Relaxed structures: I-42d CuAlTe2(110) on P42/mnm TiO2(101)

2 cells of CuAlTe2(110) on 4 of TiO2(101), with [1-1-1] along [1-1-1]; the film is strained by +1.3% and −2.9% in the plane and +0.9% along its normal. The learned potential PET-MAD placed the film on the substrate, for up to three pairs of terminations. DFT then relaxed up to 6 Å on each side of the interface, with the rest of the substrate held and the rest of the film rigid, and the same atoms of each slab alone.

The interface (18 Al, 18 Cu, 128 O, 36 Te and 64 Ti atoms), relaxed in r2SCAN+rVV10:
264
Lattice="4.5875 5.4581 0 -9.175 10.9163 0 0 0 51.2" pbc="T T F"
O 0.961 1.795 6.521
O -3.257 4.523 6.522
O 1.33 4.523 6.522
O -3.626 7.253 6.521
O 0.961 7.253 6.521
O -7.845 9.981 6.522
O -3.257 9.981 6.522
O -3.626 12.711 6.521
Ti 0.228 0.342 7.326
Ti -2.522 3.07 7.326
Ti 2.065 3.07 7.326
Ti -4.359 5.8 7.326
Ti 0.228 5.8 7.326
Ti -7.109 8.528 7.326
Ti -2.522 8.528 7.326
Ti -4.359 11.258 7.326
O -0.904 4.165 7.967
O -1.391 6.893 7.966
O 3.197 6.893 7.966
O -5.492 9.623 7.967
O -0.904 9.623 7.967
O -5.978 12.351 7.966
O -1.391 12.351 7.966
O -5.492 15.081 7.967
O 1.37 2.943 8.999
O -3.664 5.671 8.998
O 0.923 5.671 8.998
O -3.218 8.401 8.999
O 1.37 8.401 8.999
O -8.252 11.13 8.998
O -3.664 11.13 8.998
O -3.218 13.859 8.999
Ti -0.107 4.089 9.676
Ti -2.187 6.819 9.678
Ti 2.401 6.819 9.678
Ti -4.694 9.547 9.676
Ti -0.107 9.547 9.676
Ti -6.774 12.277 9.678
Ti -2.187 12.277 9.678
Ti -4.694 15.005 9.676
O -0.913 2.569 10.468
O -1.381 5.298 10.468
O 3.206 5.298 10.468
O -5.501 8.027 10.468
O -0.913 8.027 10.468
O -5.969 10.756 10.468
O -1.381 10.756 10.468
O -5.501 13.485 10.468
O 0.891 4.076 11.438
O -3.183 6.805 11.436
O 1.404 6.805 11.436
O -3.697 9.534 11.438
O 0.891 9.534 11.438
O -7.77 12.264 11.436
O -3.183 12.264 11.436
O -3.697 14.992 11.438
Ti 0 2.554 12.204
Ti -2.294 5.283 12.204
Ti 2.294 5.283 12.204
Ti -4.587 8.012 12.204
Ti 0 8.012 12.204
Ti -6.881 10.741 12.204
Ti -2.294 10.741 12.204
Ti -4.587 13.47 12.204
O -1.396 3.727 12.961
O -0.898 6.456 12.961
O 3.689 6.456 12.961
O -5.983 9.185 12.961
O -1.396 9.185 12.961
O -5.485 11.914 12.961
O -0.898 11.914 12.961
O -5.983 14.643 12.961
O 0.898 2.508 13.934
O -3.192 5.237 13.934
O 1.396 5.237 13.934
O -3.689 7.966 13.934
O 0.898 7.966 13.934
O -7.779 10.695 13.934
O -3.192 10.695 13.934
O -3.689 13.424 13.934
Ti 0 0.952 14.69
Ti -2.294 3.681 14.69
Ti 2.294 3.681 14.69
Ti -4.588 6.41 14.69
Ti 0 6.41 14.69
Ti -6.881 9.139 14.69
Ti -2.294 9.139 14.69
Ti -4.588 11.868 14.69
O -1.396 2.125 15.446
O -0.898 4.854 15.446
O 3.689 4.854 15.446
O -5.983 7.583 15.446
O -1.396 7.583 15.446
O -5.485 10.312 15.446
O -0.898 10.312 15.446
O -5.983 13.041 15.446
O 1.396 3.634 16.419
O -3.689 6.363 16.419
O 0.898 6.363 16.419
O -3.192 9.092 16.419
O 1.396 9.092 16.419
O -8.277 11.821 16.419
O -3.69 11.821 16.419
O -3.192 14.55 16.419
Ti 0 4.807 17.176
Ti -2.294 7.536 17.176
Ti 2.294 7.536 17.176
Ti -4.587 10.265 17.176
Ti 0 10.265 17.176
Ti -6.881 12.995 17.176
Ti -2.294 12.995 17.176
Ti -4.587 15.723 17.176
O -0.898 3.251 17.932
O -1.396 5.98 17.932
O 3.192 5.98 17.932
O -5.485 8.71 17.932
O -0.898 8.71 17.932
O -5.983 11.439 17.932
O -1.396 11.439 17.932
O -5.485 14.168 17.932
O 1.396 2.032 18.905
O -3.689 4.761 18.905
O 0.898 4.761 18.905
O -3.192 7.49 18.905
O 1.396 7.49 18.905
O -8.277 10.219 18.905
O -3.69 10.219 18.905
O -3.192 12.948 18.905
Ti 0 3.205 19.661
Ti -2.294 5.934 19.661
Ti 2.294 5.934 19.661
Ti -4.587 8.663 19.661
Ti 0 8.663 19.661
Ti -6.881 11.392 19.661
Ti -2.294 11.392 19.661
Ti -4.588 14.121 19.661
O -1.369 4.401 20.337
O -0.897 1.659 20.418
O 3.203 4.369 20.441
O -5.512 7.123 20.434
O -0.935 7.138 20.415
O -5.96 9.864 20.389
O -1.401 9.866 20.439
O -5.461 12.581 20.471
O -3.228 5.895 21.343
O 0.906 8.594 21.337
O 0.901 3.156 21.414
O 1.402 5.876 21.391
O -3.669 8.597 21.422
O -7.778 11.35 21.425
O -3.176 11.362 21.429
O -3.661 14.084 21.413
Ti -2.208 4.22 22.047
Ti -4.581 6.999 22.069
Ti -2.305 9.764 22.129
Ti -4.521 12.575 22.104
Ti 0.037 1.581 22.218
Ti 2.208 4.359 22.182
Ti 0.024 7.035 22.182
Ti -6.98 9.803 22.321
O -0.899 5.489 22.815
O -1.444 2.74 22.87
O -0.888 10.933 22.943
O -5.464 10.993 22.88
O 3.662 5.505 22.956
O -5.924 8.276 22.972
O -1.361 8.285 22.981
O -5.928 13.689 22.974
O -3.191 4.409 23.598
O 0.834 7.048 23.838
O 0.871 1.595 23.928
O 1.358 4.265 23.879
O -3.695 6.969 23.871
O -3.146 9.783 23.911
O -7.755 9.773 23.962
O -3.614 12.473 23.985
Ti -4.587 10.849 24.442
Ti -4.501 5.356 24.542
Ti -2.35 8.003 24.545
Ti -0.143 5.299 24.622
Ti 2.151 8.282 24.626
Ti -6.759 13.523 24.599
Ti -6.757 8.041 24.684
Ti 4.171 5.551 24.779
O -1.056 3.91 25.232
O -1.448 6.688 25.18
O 2.951 6.731 25.301
O -1.095 12.087 25.303
O 3.359 4.018 25.516
O -5.898 12.038 25.482
O -5.393 9.597 25.564
O 0.744 9.189 25.763
Al -6.33 10.692 26.695
Cu 2.072 3.898 27.076
Te -2.026 9.569 27.138
Te 0.837 1.572 27.213
Te -3.155 13.919 27.248
Al 0.305 8.352 27.254
Cu -1.26 12.186 27.3
Te 0.239 5.764 27.392
Cu -1.675 5.523 29.104
Te -4.006 6.828 29.132
Te -5.218 11.082 29.171
Al -0.784 1.337 29.272
Te -2.672 3.19 29.327
Te 3.116 4.259 29.393
Al -3.328 9.339 29.377
Cu -4.237 13.383 29.494
Al 1.498 4.031 31.436
Te -0.465 5.777 31.388
Al -5.352 6.617 31.407
Cu 0.424 8.174 31.361
Te -1.691 9.636 31.423
Cu -6.533 10.853 31.378
Te -2.707 13.858 31.428
Te 0.657 1.565 31.461
Al -1.919 5.349 33.544
Te 1.8 8.35 33.516
Te -5.081 11.079 33.516
Al -4.213 13.536 33.544
Cu -0.781 1.282 33.558
Te 2.955 4.331 33.59
Te -3.926 7.06 33.59
Cu -3.075 9.469 33.558
Te 0.66 1.602 35.661
Cu 1.513 4.011 35.691
Te -0.493 5.62 35.735
Cu -5.368 6.74 35.691
Al 0.375 8.078 35.706
Te -1.633 9.789 35.661
Al -6.506 10.807 35.706
Te -2.787 13.808 35.735
Al -0.772 1.256 37.836
Te 2.947 4.256 37.809
Te -3.934 6.985 37.809
Al -3.066 9.443 37.836
Cu -1.928 5.376 37.851
Te 1.809 8.424 37.882
Te -5.073 11.153 37.882
Cu -4.222 13.563 37.851
Te 0.682 1.549 40.027
Al 1.519 4.021 39.983
Te -0.516 5.69 39.955
Al -5.362 6.75 39.983
Cu 0.38 8.094 40.009
Te -1.612 9.736 40.027
Cu -6.501 10.822 40.009
Te -2.81 13.877 39.955
Te 2.968 4.366 42.125
Al -1.975 5.304 42.125
Te -3.913 7.095 42.125
Te 1.889 8.266 42.088
Te -4.992 10.995 42.088
Al -4.269 13.492 42.125
Cu -0.458 1.246 42.339
Cu -2.751 9.433 42.339
Cu 0.999 3.812 43.596
Al -0.204 8.106 43.614
Al -7.085 10.835 43.614
Cu -1.294 11.999 43.596
Te -0.643 5.649 44.328
Te -2.937 13.837 44.328
Te 0.546 1.596 44.669
Te -1.748 9.784 44.669

The strained slab of I-42d CuAlTe2(110) alone (18 Al, 18 Cu and 36 Te atoms), relaxed in r2SCAN+rVV10:
72
Lattice="4.5875 5.4581 0 -9.175 10.9163 0 0 0 32" pbc="T T F"
Te -0.545 5.507 7.03
Te -2.839 13.695 7.03
Te 0.554 1.46 7.358
Te -1.739 9.647 7.358
Cu 1.052 3.869 8.035
Cu -1.242 12.056 8.035
Al -0.204 7.701 8.209
Al -7.085 10.43 8.209
Cu -1.672 5.578 9.326
Cu -3.965 13.765 9.326
Al -0.843 1.317 9.546
Al -3.137 9.505 9.546
Te 2.992 4.263 9.577
Te -3.889 6.992 9.577
Te 1.818 8.571 9.602
Te -5.063 11.3 9.602
Te 0.622 1.531 11.742
Al 1.529 3.974 11.728
Te -0.475 5.703 11.653
Al -5.352 6.703 11.728
Cu 0.362 8.139 11.681
Te -1.672 9.718 11.742
Cu -6.519 10.868 11.681
Te -2.769 13.89 11.653
Al -1.926 5.362 13.846
Te 1.793 8.363 13.818
Te -5.088 11.092 13.818
Al -4.219 13.55 13.846
Cu -0.788 1.295 13.86
Te 2.948 4.344 13.892
Te -3.933 7.073 13.892
Cu -3.082 9.482 13.86
Te 0.653 1.615 15.963
Cu 1.506 4.025 15.993
Te -0.5 5.634 16.037
Cu -5.375 6.754 15.993
Al 0.368 8.092 16.008
Te -1.64 9.803 15.963
Al -6.513 10.821 16.008
Te -2.794 13.821 16.037
Al -0.779 1.269 18.138
Te 2.94 4.269 18.11
Te -3.941 6.998 18.11
Al -3.073 9.456 18.138
Cu -1.935 5.389 18.152
Te 1.801 8.438 18.184
Te -5.08 11.167 18.184
Cu -4.229 13.576 18.152
Te 0.675 1.562 20.329
Al 1.512 4.034 20.285
Te -0.523 5.703 20.257
Al -5.369 6.763 20.285
Cu 0.373 8.107 20.311
Te -1.619 9.749 20.329
Cu -6.508 10.836 20.311
Te -2.817 13.891 20.257
Te 2.961 4.379 22.427
Al -1.982 5.318 22.426
Te -3.92 7.108 22.427
Te 1.882 8.279 22.39
Te -5 11.008 22.39
Al -4.276 13.505 22.426
Cu -0.465 1.26 22.641
Cu -2.758 9.447 22.641
Cu 0.992 3.825 23.898
Al -0.211 8.12 23.916
Al -7.092 10.849 23.916
Cu -1.301 12.012 23.898
Te -0.65 5.663 24.63
Te -2.944 13.85 24.63
Te 0.539 1.61 24.971
Te -1.755 9.797 24.971
